Relaxed structures from a DFT study of these cases:
- bis(cyclopentadienyl)dihydridomolybdenum adsorbed on a full inhibitor layer of acetic acid (bound by AcOH → C2H3O* + O* + ½ H2; 3.9 per nm²) on bare Mo(110)
- the reaction MoCp2H2 → MoH(C5H5)2* + H* (MoCp2H2 = bis(cyclopentadienyl)dihydridomolybdenum) at a full inhibitor layer of acetic acid (bound by AcOH → C2H3O* + O* + ½ H2; 3.9 per nm²) on bare Mo(110)
- bis(cyclopentadienyl)dihydridomolybdenum adsorbed on a full inhibitor layer of acetic acid (bound by AcOH → C2H3O* + O* + ½ H2; 3.9 per nm²), less one molecule per cell, on bare Mo(110)
- the reaction [O]* + MoCp2H2 → H* + [O]MoH(C5H5)2 (MoCp2H2 = bis(cyclopentadienyl)dihydridomolybdenum) at a full inhibitor layer of acetic acid (bound by AcOH → C2H3O* + O* + ½ H2; 3.9 per nm²), less one molecule per cell, on bare Mo(110)
- the reaction MoCp2H2 → MoH(C5H5)2* + H* (MoCp2H2 = bis(cyclopentadienyl)dihydridomolybdenum) at a full inhibitor layer of acetic acid (bound by AcOH → C2H3O* + O* + ½ H2; 3.9 per nm²), less one molecule per cell, on bare Mo(110)
- the reaction MoCp2H2 → C10H11Mo* + H* (by C-H scission; MoCp2H2 = bis(cyclopentadienyl)dihydridomolybdenum) at a full inhibitor layer of acetic acid (bound by AcOH → C2H3O* + O* + ½ H2; 3.9 per nm²), less one molecule per cell, on bare Mo(110)

They can include metastable forms and reference structures, such as a clean host or a free molecule. Learned potentials proposed many of the starting structures, and made any amorphous part.

A slab (C20H27Mo89O10), relaxed in r2SCAN+rVV10 with the first 44 atoms held:
146
Lattice="12.9631 0 0 -6.1003 11.8623 0 0 0 27.5" pbc="T T F"
Mo 6.482 0 6
Mo 9.15 0.539 6
Mo 11.819 1.078 6
Mo 1.525 1.618 6
Mo 4.194 2.157 6
Mo 6.863 2.696 6
Mo 9.532 3.235 6
Mo -0.762 3.774 6
Mo 1.906 4.314 6
Mo 4.575 4.853 6
Mo 7.244 5.392 6
Mo -3.05 5.931 6
Mo -0.381 6.47 6
Mo 2.288 7.01 6
Mo 4.957 7.549 6
Mo 7.625 8.088 6
Mo -2.669 8.627 6
Mo 0 9.166 6
Mo 2.669 9.706 6
Mo 5.338 10.245 6
Mo -4.957 10.784 6
Mo -2.288 11.323 6
Mo 0 0 8.223
Mo 2.669 0.539 8.223
Mo 5.338 1.078 8.223
Mo 8.007 1.618 8.223
Mo 10.676 2.157 8.223
Mo 0.381 2.696 8.223
Mo 3.05 3.235 8.223
Mo 5.719 3.774 8.223
Mo 8.388 4.314 8.223
Mo -1.906 4.853 8.223
Mo 0.763 5.392 8.223
Mo 3.431 5.931 8.223
Mo 6.1 6.47 8.223
Mo 8.769 7.01 8.223
Mo -1.525 7.549 8.223
Mo 1.144 8.088 8.223
Mo 3.813 8.627 8.223
Mo 6.482 9.166 8.223
Mo -3.813 9.706 8.223
Mo -1.144 10.245 8.223
Mo 1.525 10.784 8.223
Mo 4.194 11.323 8.223
Mo 1.558 1.627 10.423
Mo 4.206 2.16 10.445
Mo 1.881 4.314 10.44
Mo 4.558 4.852 10.426
Mo 4.959 7.531 10.435
Mo 0.019 9.169 10.4
Mo 2.684 9.708 10.437
Mo 5.329 10.254 10.42
Mo -4.915 10.788 10.447
Mo 6.486 0 10.461
Mo 9.161 0.521 10.494
Mo 11.835 1.06 10.455
Mo 6.859 2.717 10.481
Mo 9.508 3.238 10.499
Mo -0.779 3.729 10.45
Mo 7.24 5.389 10.503
Mo 9.87 5.916 10.482
Mo -0.391 6.471 10.461
Mo 2.304 7.027 10.47
Mo 7.612 8.097 10.456
Mo -2.652 8.617 10.486
Mo -2.292 11.306 10.465
Mo 0.014 0.108 12.55
Mo 6.517 9.203 12.52
Mo 5.297 0.973 12.587
Mo 0.305 2.714 12.61
Mo 3.105 3.251 12.645
Mo 0.75 5.384 12.573
Mo 3.36 5.935 12.645
Mo -1.556 7.553 12.591
Mo 1.068 8.043 12.623
Mo 3.942 8.689 12.647
Mo -1.138 10.21 12.647
Mo 2.665 0.665 12.736
Mo 7.907 1.509 12.745
Mo -1.848 4.853 12.709
Mo 6.012 6.45 12.689
Mo 8.793 7.063 12.718
Mo 1.475 10.707 12.7
Mo 4.252 11.329 12.682
Mo 10.545 2.161 12.774
Mo 5.735 3.836 12.756
Mo 8.422 4.262 12.846
Mo -3.849 9.739 12.771
O 1.789 6.613 13.814
O 4.415 7.176 13.849
O -0.226 4.249 13.864
O 3.118 10.121 13.898
O 10.062 3.622 13.96
H 5.854 5.145 14.014
O 7.042 7.752 14.032
C 12.029 1.374 14.184
C -2.654 6.233 14.177
O 5.697 11.842 14.217
H 9.202 1.215 14.263
C 7.104 3.112 14.316
O 8.967 5.822 14.324
C 7.945 8.791 14.275
C -2.292 10.857 14.29
O -3.613 11.202 14.326
H 5.367 1.692 14.356
C 6.522 1.736 14.435
O 2.959 2.136 14.595
C 3.537 3.312 14.604
H 0.941 10.834 14.558
Mo 2.466 11.574 15.209
H -1.092 7.179 15.333
H -0.073 2.84 15.535
C -2.039 6.649 15.483
C -0.506 1.844 15.55
C 7.623 3.413 15.63
C 7.877 9.115 15.74
H -0.697 10.463 15.706
C -1.762 10.686 15.692
C 6.872 1.208 15.772
H 4.159 4.971 15.791
C 3.871 3.927 15.91
H 8.118 4.34 15.884
H 0.217 1.138 15.973
H 3.772 8.985 16.034
H 6.826 9.161 16.042
H -4.602 10.058 15.973
H -1.817 5.751 16.071
H -2.717 7.288 16.057
H 11.574 1.876 16.199
H -2.299 9.856 16.163
H 6.119 0.635 16.3
H 8.339 8.309 16.322
H 5.276 11.184 16.294
H -1.967 11.59 16.275
H 4.706 3.385 16.371
C 7.5 2.331 16.452
C 3.472 9.9 16.525
H 3.008 3.844 16.578
C 4.263 11.072 16.642
H 1.373 9.456 17.127
C 2.195 10.154 17.073
C 9.576 0.205 17.278
H 9.897 1.198 17.542
H 7.839 2.313 17.48
C 2.198 11.494 17.538
H 7.474 0.118 18.034

A slab (C20H27Mo89O10), relaxed in r2SCAN+rVV10 with the first 44 atoms held:
146
Lattice="12.9631 0 0 -6.1003 11.8623 0 0 0 27.5" pbc="T T F"
Mo 6.482 0 6
Mo 9.15 0.539 6
Mo 11.819 1.078 6
Mo 1.525 1.618 6
Mo 4.194 2.157 6
Mo 6.863 2.696 6
Mo 9.532 3.235 6
Mo -0.762 3.774 6
Mo 1.906 4.314 6
Mo 4.575 4.853 6
Mo 7.244 5.392 6
Mo -3.05 5.931 6
Mo -0.381 6.47 6
Mo 2.288 7.01 6
Mo 4.957 7.549 6
Mo 7.625 8.088 6
Mo -2.669 8.627 6
Mo 0 9.166 6
Mo 2.669 9.706 6
Mo 5.338 10.245 6
Mo -4.957 10.784 6
Mo -2.288 11.323 6
Mo 0 0 8.223
Mo 2.669 0.539 8.223
Mo 5.338 1.078 8.223
Mo 8.007 1.618 8.223
Mo 10.676 2.157 8.223
Mo 0.381 2.696 8.223
Mo 3.05 3.235 8.223
Mo 5.719 3.774 8.223
Mo 8.388 4.314 8.223
Mo -1.906 4.853 8.223
Mo 0.763 5.392 8.223
Mo 3.431 5.931 8.223
Mo 6.1 6.47 8.223
Mo 8.769 7.01 8.223
Mo -1.525 7.549 8.223
Mo 1.144 8.088 8.223
Mo 3.813 8.627 8.223
Mo 6.482 9.166 8.223
Mo -3.813 9.706 8.223
Mo -1.144 10.245 8.223
Mo 1.525 10.784 8.223
Mo 4.194 11.323 8.223
Mo 1.561 1.612 10.447
Mo 1.884 4.327 10.418
Mo 4.571 4.858 10.418
Mo 4.956 7.534 10.438
Mo 0.019 9.173 10.395
Mo 2.683 9.711 10.429
Mo 5.329 10.256 10.433
Mo 6.479 0.014 10.457
Mo 9.159 0.519 10.492
Mo 11.849 1.059 10.461
Mo 4.197 2.162 10.459
Mo 6.863 2.715 10.471
Mo 9.515 3.238 10.476
Mo -0.77 3.724 10.452
Mo 7.237 5.391 10.505
Mo 9.872 5.918 10.474
Mo -0.393 6.473 10.462
Mo 2.304 7.029 10.465
Mo 7.603 8.091 10.451
Mo -2.648 8.615 10.484
Mo -4.911 10.791 10.459
Mo -2.3 11.297 10.464
Mo 6.513 9.193 12.526
Mo 0.013 0.097 12.581
Mo 5.277 1.014 12.575
Mo 3.054 3.309 12.574
Mo 0.747 5.396 12.556
Mo -1.547 7.55 12.585
Mo 1.067 8.048 12.623
Mo -1.14 10.228 12.644
Mo 10.569 2.157 12.72
Mo 0.356 2.717 12.656
Mo -1.825 4.848 12.706
Mo 3.356 5.936 12.655
Mo 5.994 6.426 12.69
Mo 8.804 7.031 12.717
Mo 3.921 8.708 12.662
Mo 1.473 10.721 12.696
Mo 4.24 11.339 12.686
Mo 7.94 1.512 12.757
Mo 5.751 3.837 12.771
Mo 8.456 4.226 12.83
Mo -3.868 9.698 12.752
Mo 2.686 0.589 12.861
O 1.796 6.618 13.816
O 4.415 7.194 13.843
O 10.089 3.602 13.943
O -0.214 4.266 13.879
O 3.108 10.151 13.921
H 5.774 5.132 14.041
O 7.029 7.701 14.016
H 5.255 2.227 14.104
C 11.976 1.368 14.194
C -2.657 6.212 14.176
O 5.663 11.836 14.239
C 6.436 1.896 14.31
C 7.253 3.166 14.301
O 8.972 5.79 14.328
C 7.937 8.723 14.268
C -2.299 10.664 14.339
H 9.039 1.196 14.405
O -3.609 11.016 14.366
H 0.77 10.789 14.473
C 2.699 2.77 14.57
O 2.893 1.528 14.801
Mo 2.258 11.558 15.199
H -1.108 7.195 15.324
H 1.757 4.449 15.533
C -2.035 6.63 15.478
C -0.673 1.873 15.576
H -0.39 2.922 15.577
C 6.576 1.311 15.656
C 7.585 3.406 15.683
C 7.874 9.012 15.742
C -1.78 10.451 15.737
C 2.449 3.639 15.767
H -0.702 10.301 15.759
H 0.125 1.272 16.026
H 3.405 4.099 16.043
H 8.16 4.26 16.013
H -1.772 5.73 16.046
H 6.825 9.17 16.018
H -4.514 9.886 16.025
H 5.759 0.723 16.056
H -2.727 7.233 16.072
H 3.592 9.025 16.128
H 11.388 1.77 16.19
H -2.265 9.565 16.157
H 8.218 8.135 16.3
H -2.058 11.31 16.357
H 5.009 11.285 16.367
C 7.189 2.354 16.455
H 2.087 3.049 16.612
C 3.245 9.939 16.587
C 3.989 11.148 16.687
H 1.149 9.434 17.135
C 1.947 10.16 17.093
C 9.243 0.266 17.276
H 9.516 1.279 17.519
H 7.357 2.289 17.523
C 1.877 11.512 17.512
H 7.114 0.114 17.959

A slab (C10H15Mo88O10), relaxed in r2SCAN+rVV10 with the first 44 atoms held:
123
Lattice="12.9631 0 0 -6.1003 11.8623 0 0 0 25" pbc="T T F"
Mo 6.482 0 6
Mo 9.15 0.539 6
Mo 11.819 1.078 6
Mo 1.525 1.618 6
Mo 4.194 2.157 6
Mo 6.863 2.696 6
Mo 9.532 3.235 6
Mo -0.762 3.774 6
Mo 1.906 4.314 6
Mo 4.575 4.853 6
Mo 7.244 5.392 6
Mo -3.05 5.931 6
Mo -0.381 6.47 6
Mo 2.288 7.01 6
Mo 4.957 7.549 6
Mo 7.625 8.088 6
Mo -2.669 8.627 6
Mo 0 9.166 6
Mo 2.669 9.706 6
Mo 5.338 10.245 6
Mo -4.957 10.784 6
Mo -2.288 11.323 6
Mo 0 0 8.223
Mo 2.669 0.539 8.223
Mo 5.338 1.078 8.223
Mo 8.007 1.618 8.223
Mo 10.676 2.157 8.223
Mo 0.381 2.696 8.223
Mo 3.05 3.235 8.223
Mo 5.719 3.774 8.223
Mo 8.388 4.314 8.223
Mo -1.906 4.853 8.223
Mo 0.763 5.392 8.223
Mo 3.431 5.931 8.223
Mo 6.1 6.47 8.223
Mo 8.769 7.01 8.223
Mo -1.525 7.549 8.223
Mo 1.144 8.088 8.223
Mo 3.813 8.627 8.223
Mo 6.482 9.166 8.223
Mo -3.813 9.706 8.223
Mo -1.144 10.245 8.223
Mo 1.525 10.784 8.223
Mo 4.194 11.323 8.223
Mo 6.464 0.003 10.435
Mo 1.514 1.588 10.429
Mo 9.515 3.285 10.434
Mo -0.801 3.749 10.401
Mo 4.592 4.842 10.442
Mo 0.031 9.16 10.421
Mo 5.314 10.269 10.449
Mo 9.132 0.551 10.471
Mo 11.838 1.062 10.458
Mo 4.181 2.16 10.469
Mo 6.87 2.717 10.477
Mo 1.885 4.291 10.462
Mo 7.242 5.421 10.462
Mo 9.86 5.936 10.467
Mo -0.389 6.457 10.478
Mo 2.315 7.007 10.483
Mo 4.955 7.541 10.475
Mo 7.594 8.122 10.466
Mo -2.643 8.619 10.487
Mo 2.67 9.721 10.476
Mo -4.925 10.804 10.493
Mo -2.259 11.298 10.462
Mo 5.354 1.004 12.641
Mo 7.908 1.576 12.558
Mo 3.072 3.195 12.602
Mo 5.72 3.79 12.566
Mo 0.732 5.346 12.596
Mo -1.503 7.518 12.578
Mo 6.543 9.272 12.55
Mo -0.005 0.078 12.749
Mo 2.677 0.624 12.693
Mo 10.603 2.041 12.662
Mo 0.297 2.762 12.664
Mo -1.891 4.772 12.705
Mo 3.39 5.885 12.669
Mo 6.024 6.453 12.676
Mo 8.823 7.025 12.702
Mo 1.099 8.027 12.662
Mo 3.881 8.662 12.742
Mo -3.723 9.636 12.694
Mo -1.039 10.238 12.656
Mo 1.549 10.728 12.651
Mo 4.232 11.294 12.7
Mo 8.344 4.345 12.779
O 9.847 3.449 13.838
O 1.8 6.556 13.824
O 4.488 7.122 13.846
O -0.309 4.243 13.932
O 3.009 10.074 13.883
O 7.032 7.822 14.029
C 1.731 2.117 14.139
C -2.669 6.116 14.165
C 8.056 8.747 14.223
O -2.389 10.371 14.245
C -1.951 11.706 14.165
O 1.319 0.774 14.301
O 8.95 5.793 14.35
C 11.302 0.991 14.359
O 5.545 11.545 14.378
H -1.117 7.298 15.12
H 2.888 3.559 15.276
C 2.104 2.803 15.425
C -2.003 6.697 15.379
C 4.616 0.325 15.511
H 5.079 1.315 15.453
C 11.339 1.612 15.723
H 11.153 2.682 15.688
C 8.127 9.126 15.671
H 1.236 3.334 15.83
H 7.213 9.665 15.946
H -3.978 9.763 15.872
H -0.76 11.484 15.933
H -1.633 5.88 16.01
H -2.69 7.322 15.953
H 3.763 0.392 16.196
H -0.649 1.408 16.177
H 2.466 2.081 16.159
H 10.577 1.129 16.344
H 8.174 8.222 16.286

A slab (C20H27Mo89O10), relaxed in r2SCAN+rVV10 with the first 44 atoms held:
146
Lattice="12.9631 0 0 -6.1003 11.8623 0 0 0 27.5" pbc="T T F"
Mo 6.482 0 6
Mo 9.15 0.539 6
Mo 11.819 1.078 6
Mo 1.525 1.618 6
Mo 4.194 2.157 6
Mo 6.863 2.696 6
Mo 9.532 3.235 6
Mo -0.762 3.774 6
Mo 1.906 4.314 6
Mo 4.575 4.853 6
Mo 7.244 5.392 6
Mo -3.05 5.931 6
Mo -0.381 6.47 6
Mo 2.288 7.01 6
Mo 4.957 7.549 6
Mo 7.625 8.088 6
Mo -2.669 8.627 6
Mo 0 9.166 6
Mo 2.669 9.706 6
Mo 5.338 10.245 6
Mo -4.957 10.784 6
Mo -2.288 11.323 6
Mo 0 0 8.223
Mo 2.669 0.539 8.223
Mo 5.338 1.078 8.223
Mo 8.007 1.618 8.223
Mo 10.676 2.157 8.223
Mo 0.381 2.696 8.223
Mo 3.05 3.235 8.223
Mo 5.719 3.774 8.223
Mo 8.388 4.314 8.223
Mo -1.906 4.853 8.223
Mo 0.763 5.392 8.223
Mo 3.431 5.931 8.223
Mo 6.1 6.47 8.223
Mo 8.769 7.01 8.223
Mo -1.525 7.549 8.223
Mo 1.144 8.088 8.223
Mo 3.813 8.627 8.223
Mo 6.482 9.166 8.223
Mo -3.813 9.706 8.223
Mo -1.144 10.245 8.223
Mo 1.525 10.784 8.223
Mo 4.194 11.323 8.223
Mo 1.887 4.32 10.437
Mo 4.61 4.85 10.445
Mo 9.904 5.917 10.421
Mo 0.016 9.147 10.366
Mo 5.337 10.259 10.429
Mo 0.385 11.833 10.41
Mo 9.162 0.56 10.49
Mo 11.84 1.07 10.466
Mo 1.531 1.621 10.465
Mo 4.173 2.162 10.467
Mo 6.858 2.714 10.466
Mo 9.522 3.253 10.511
Mo -0.752 3.753 10.457
Mo 7.268 5.416 10.473
Mo -0.38 6.47 10.47
Mo 2.32 7.026 10.455
Mo 4.981 7.546 10.499
Mo 7.608 8.101 10.491
Mo -2.657 8.626 10.484
Mo 2.675 9.706 10.456
Mo -4.913 10.781 10.456
Mo -2.284 11.338 10.482
Mo 1.457 10.752 12.546
Mo 12.923 0.056 12.588
Mo 5.398 1.079 12.636
Mo 3.087 3.267 12.617
Mo 5.723 3.812 12.608
Mo 0.776 5.415 12.561
Mo 3.401 5.883 12.615
Mo -1.507 7.626 12.609
Mo -1.132 10.265 12.636
Mo 2.642 0.581 12.745
Mo 7.933 1.584 12.685
Mo 10.628 2.244 12.672
Mo 0.236 2.773 12.708
Mo 8.375 4.317 12.719
Mo -1.842 4.907 12.666
Mo 8.861 7.002 12.733
Mo 1.108 8.106 12.7
Mo 3.887 8.747 12.651
Mo 6.58 9.229 12.659
Mo -3.906 9.777 12.679
Mo 4.179 11.312 12.681
Mo 6.003 6.506 12.778
O 8.671 0.009 13.798
O 9.064 2.762 13.878
O -0.261 4.361 13.904
O 1.872 6.569 13.873
O 4.349 7.136 13.916
H 2.176 9.098 13.916
C 4.59 2.333 14.131
O 11.444 0.535 14.163
C -0.551 1.521 14.238
O 9.543 5.444 14.201
C -2.438 6.44 14.189
C 8.003 8.26 14.238
O 3.229 2.02 14.285
O 6.639 7.928 14.273
C -2.085 10.992 14.333
O -3.448 11.053 14.353
H 5.929 3.724 15.145
H 3.396 5.292 15.147
Mo 2.76 7.846 15.28
C 5.21 2.918 15.373
H 4.61 10.246 15.365
C -0.098 1.767 15.643
C -1.862 6.667 15.555
H -1.21 7.544 15.565
C 8.428 8.643 15.63
H 1.99 10.762 15.637
H 0.753 2.45 15.671
H 1.14 7.748 15.692
H -3.484 8.912 15.679
C -1.511 11.274 15.693
H -0.425 11.346 15.668
H -1.26 5.796 15.836
H 5.785 2.157 15.913
H 4.444 3.332 16.033
H 7.835 9.489 15.993
C 3.915 9.694 15.978
H 4.161 0.331 16.105
H 0.194 0.821 16.111
C 3.158 5.708 16.13
H -0.917 2.206 16.223
H 0.969 5.189 16.248
C 2.527 9.984 16.153
H -2.654 6.796 16.296
H 8.246 7.791 16.296
H -1.795 10.454 16.364
C 1.919 5.244 16.76
C 4.23 8.594 16.821
H 5.191 8.112 16.896
H 5.248 5.704 16.985
C 4.193 5.522 17.144
C 2.001 9.084 17.111
C 3.043 8.223 17.521
H 0.987 9.066 17.475
C 2.188 4.904 18.055
H 2.944 7.396 18.206
C 3.608 5.064 18.289
H 1.471 4.564 18.79
H 4.111 4.853 19.224

A slab (C10H16Mo88O9), relaxed in r2SCAN+rVV10 with the first 44 atoms held:
123
Lattice="12.9631 0 0 -6.1003 11.8623 0 0 0 27.5" pbc="T T F"
Mo 6.482 0 6
Mo 9.15 0.539 6
Mo 11.819 1.078 6
Mo 1.525 1.618 6
Mo 4.194 2.157 6
Mo 6.863 2.696 6
Mo 9.532 3.235 6
Mo -0.762 3.774 6
Mo 1.906 4.314 6
Mo 4.575 4.853 6
Mo 7.244 5.392 6
Mo -3.05 5.931 6
Mo -0.381 6.47 6
Mo 2.288 7.01 6
Mo 4.957 7.549 6
Mo 7.625 8.088 6
Mo -2.669 8.627 6
Mo 0 9.166 6
Mo 2.669 9.706 6
Mo 5.338 10.245 6
Mo -4.957 10.784 6
Mo -2.288 11.323 6
Mo 0 0 8.223
Mo 2.669 0.539 8.223
Mo 5.338 1.078 8.223
Mo 8.007 1.618 8.223
Mo 10.676 2.157 8.223
Mo 0.381 2.696 8.223
Mo 3.05 3.235 8.223
Mo 5.719 3.774 8.223
Mo 8.388 4.314 8.223
Mo -1.906 4.853 8.223
Mo 0.763 5.392 8.223
Mo 3.431 5.931 8.223
Mo 6.1 6.47 8.223
Mo 8.769 7.01 8.223
Mo -1.525 7.549 8.223
Mo 1.144 8.088 8.223
Mo 3.813 8.627 8.223
Mo 6.482 9.166 8.223
Mo -3.813 9.706 8.223
Mo -1.144 10.245 8.223
Mo 1.525 10.784 8.223
Mo 4.194 11.323 8.223
Mo 1.895 4.338 10.447
Mo 4.596 4.839 10.423
Mo 2.313 7.009 10.439
Mo 0.029 9.15 10.375
Mo 5.345 10.265 10.418
Mo 0.382 11.839 10.407
Mo 9.16 0.554 10.497
Mo 11.84 1.071 10.471
Mo 1.532 1.621 10.463
Mo 4.178 2.163 10.472
Mo 6.855 2.703 10.461
Mo 9.517 3.251 10.509
Mo -0.757 3.757 10.466
Mo 7.252 5.419 10.482
Mo 9.886 5.927 10.451
Mo -0.392 6.47 10.473
Mo 4.967 7.541 10.475
Mo 7.617 8.117 10.465
Mo -2.65 8.631 10.498
Mo 2.68 9.707 10.46
Mo -4.915 10.785 10.468
Mo -2.285 11.334 10.485
Mo 3.889 8.751 12.545
Mo -0.019 0.063 12.575
Mo 5.394 1.065 12.648
Mo 3.085 3.278 12.594
Mo 5.739 3.8 12.629
Mo 0.805 5.432 12.578
Mo 6.044 6.422 12.591
Mo -1.488 7.613 12.604
Mo 6.51 9.167 12.624
Mo 1.462 10.714 12.606
Mo 7.952 1.545 12.701
Mo 10.655 2.23 12.685
Mo 0.25 2.79 12.708
Mo 8.434 4.226 12.707
Mo -1.826 4.927 12.685
Mo 3.447 5.934 12.666
Mo 8.889 7 12.741
Mo 1.136 8.089 12.659
Mo -3.931 9.763 12.724
Mo -1.116 10.252 12.653
Mo 4.199 11.287 12.698
Mo 2.661 0.6 12.756
H 2.221 9.242 13.717
O 1.955 6.605 13.831
O 2.599 11.848 13.818
O 9.097 2.71 13.906
O -0.23 4.373 13.915
O 11.451 0.542 14.139
C 4.602 2.394 14.115
O 7.033 7.596 14.061
C -0.534 1.519 14.225
O 9.47 5.47 14.228
C -2.448 6.401 14.194
C 8.085 8.515 14.243
O 3.25 2.073 14.294
C -2.046 11.043 14.331
O -3.417 11.08 14.362
H 5.98 3.867 14.972
C 5.202 3.134 15.284
H -1.234 7.583 15.511
C -0.081 1.742 15.634
C -1.887 6.706 15.55
H -0.382 11.453 15.648
H 0.762 2.432 15.666
C 8.296 8.734 15.712
C -1.466 11.358 15.682
H 4.432 3.686 15.83
H -1.287 5.854 15.887
H -3.709 9.208 15.911
H 5.725 2.449 15.958
H 4.187 0.41 16.086
H 0.223 0.79 16.082
H 7.507 9.383 16.106
H -0.903 2.16 16.224
H 8.237 7.778 16.241
H -2.683 6.888 16.275
H -1.723 10.541 16.368

A molecule (C10H11MoO, net moment 1 μB), relaxed in r2SCAN+rVV10:
23
C10H11MoO
O 2.311 0.44 -1.696
Mo 0.957 0.567 -0.706
C -1.767 -1.112 -1.081
C -0.45 -0.955 -1.652
C 0.44 -1.739 -0.835
C -0.349 -2.354 0.185
C -1.684 -1.967 0.015
H -2.66 -0.631 -1.454
H -0.295 -0.742 -2.702
H 1.413 -2.097 -1.144
H 0.035 -2.995 0.967
H -2.506 -2.247 0.659
C 0.939 2.446 0.651
C -0.448 2.095 0.687
C -0.573 0.851 1.309
C 0.725 0.39 1.657
C 1.66 1.404 1.292
H 1.353 3.354 0.241
H -1.249 2.68 0.264
H -1.483 0.286 1.416
H 0.955 -0.538 2.155
H 2.729 1.365 1.439
H -0.054 1.5 -1.669

A slab (C20H27Mo89O10), relaxed in r2SCAN+rVV10 with the first 44 atoms held:
146
Lattice="12.9631 0 0 -6.1003 11.8623 0 0 0 27.5" pbc="T T F"
Mo 6.482 0 6
Mo 9.15 0.539 6
Mo 11.819 1.078 6
Mo 1.525 1.618 6
Mo 4.194 2.157 6
Mo 6.863 2.696 6
Mo 9.532 3.235 6
Mo -0.762 3.774 6
Mo 1.906 4.314 6
Mo 4.575 4.853 6
Mo 7.244 5.392 6
Mo -3.05 5.931 6
Mo -0.381 6.47 6
Mo 2.288 7.01 6
Mo 4.957 7.549 6
Mo 7.625 8.088 6
Mo -2.669 8.627 6
Mo 0 9.166 6
Mo 2.669 9.706 6
Mo 5.338 10.245 6
Mo -4.957 10.784 6
Mo -2.288 11.323 6
Mo 0 0 8.223
Mo 2.669 0.539 8.223
Mo 5.338 1.078 8.223
Mo 8.007 1.618 8.223
Mo 10.676 2.157 8.223
Mo 0.381 2.696 8.223
Mo 3.05 3.235 8.223
Mo 5.719 3.774 8.223
Mo 8.388 4.314 8.223
Mo -1.906 4.853 8.223
Mo 0.763 5.392 8.223
Mo 3.431 5.931 8.223
Mo 6.1 6.47 8.223
Mo 8.769 7.01 8.223
Mo -1.525 7.549 8.223
Mo 1.144 8.088 8.223
Mo 3.813 8.627 8.223
Mo 6.482 9.166 8.223
Mo -3.813 9.706 8.223
Mo -1.144 10.245 8.223
Mo 1.525 10.784 8.223
Mo 4.194 11.323 8.223
Mo 1.534 1.612 10.444
Mo 6.844 2.726 10.445
Mo 1.886 4.317 10.431
Mo 4.599 4.853 10.443
Mo 9.909 5.904 10.411
Mo 0.022 9.137 10.359
Mo -4.915 10.772 10.441
Mo 0.383 11.83 10.398
Mo 9.15 0.577 10.504
Mo 11.802 1.066 10.491
Mo 4.171 2.159 10.455
Mo 9.506 3.258 10.492
Mo -0.758 3.735 10.462
Mo 7.257 5.424 10.457
Mo -0.373 6.46 10.467
Mo 2.329 7.024 10.466
Mo 4.985 7.544 10.505
Mo 7.615 8.09 10.464
Mo -2.65 8.62 10.476
Mo 2.696 9.716 10.489
Mo 5.329 10.27 10.474
Mo -2.283 11.329 10.474
Mo 1.443 10.738 12.528
Mo 0.011 0.032 12.598
Mo 5.364 1.08 12.612
Mo 7.92 1.611 12.625
Mo 3.071 3.251 12.602
Mo 5.715 3.815 12.595
Mo -1.843 4.886 12.641
Mo 0.771 5.381 12.577
Mo 3.382 5.878 12.631
Mo -1.506 7.602 12.599
Mo -1.113 10.252 12.625
Mo 2.639 0.589 12.748
Mo 0.283 2.724 12.656
Mo 8.379 4.321 12.682
Mo 8.872 6.998 12.713
Mo 1.108 8.065 12.707
Mo 3.809 8.736 12.708
Mo 6.62 9.191 12.666
Mo -3.877 9.76 12.653
Mo 10.67 2.166 12.787
Mo 6.001 6.497 12.756
Mo 4.16 11.246 13.036
H 5.915 10.658 13.681
O 8.48 0.096 13.794
O 8.999 2.801 13.837
O -0.287 4.29 13.869
O 1.849 6.527 13.93
O 4.343 7.104 13.92
C 4.59 2.34 14.114
C 12.267 1.254 14.214
O 9.548 5.436 14.184
C -2.421 6.414 14.173
C 8.038 8.213 14.238
O 3.232 2.048 14.301
O 6.693 7.843 14.274
O -3.42 11.033 14.322
C -2.047 11.039 14.303
O 10.926 0.938 14.434
H 1.367 8.826 14.423
C 3.726 9.971 14.914
H 6.006 3.747 15.003
Mo 2.757 7.947 15.209
H 0.947 2.186 15.297
C 5.233 3.008 15.299
H 1.631 10.698 15.355
C -0.036 1.743 15.477
C -1.814 6.629 15.528
H -1.176 7.518 15.536
C 8.475 8.614 15.621
H 5.529 8.816 15.602
H -0.425 11.546 15.639
H 2.881 5.41 15.658
H -3.433 8.876 15.653
C 2.488 10.133 15.671
C -1.499 11.367 15.663
H -1.187 5.766 15.776
C 4.553 9.211 15.831
H 5.77 2.277 15.914
H 4.497 3.535 15.91
H 5.494 6.019 15.95
H -0.673 2.473 15.986
H 1.302 7.789 16.047
H 7.897 9.471 15.98
H 4.09 0.378 16.081
H 0.116 0.884 16.142
H -2.589 6.733 16.291
H 8.292 7.773 16.3
H -1.698 10.52 16.331
C 3.283 6.073 16.43
C 4.721 6.004 16.705
C 2.575 9.488 16.931
C 3.858 8.916 17.026
C 2.646 6.006 17.746
H 1.802 9.453 17.681
H 4.223 8.301 17.834
H 1.577 5.983 17.904
C 4.907 5.96 18.057
H 5.862 5.941 18.567
C 3.617 5.965 18.706
H 3.456 5.939 19.775
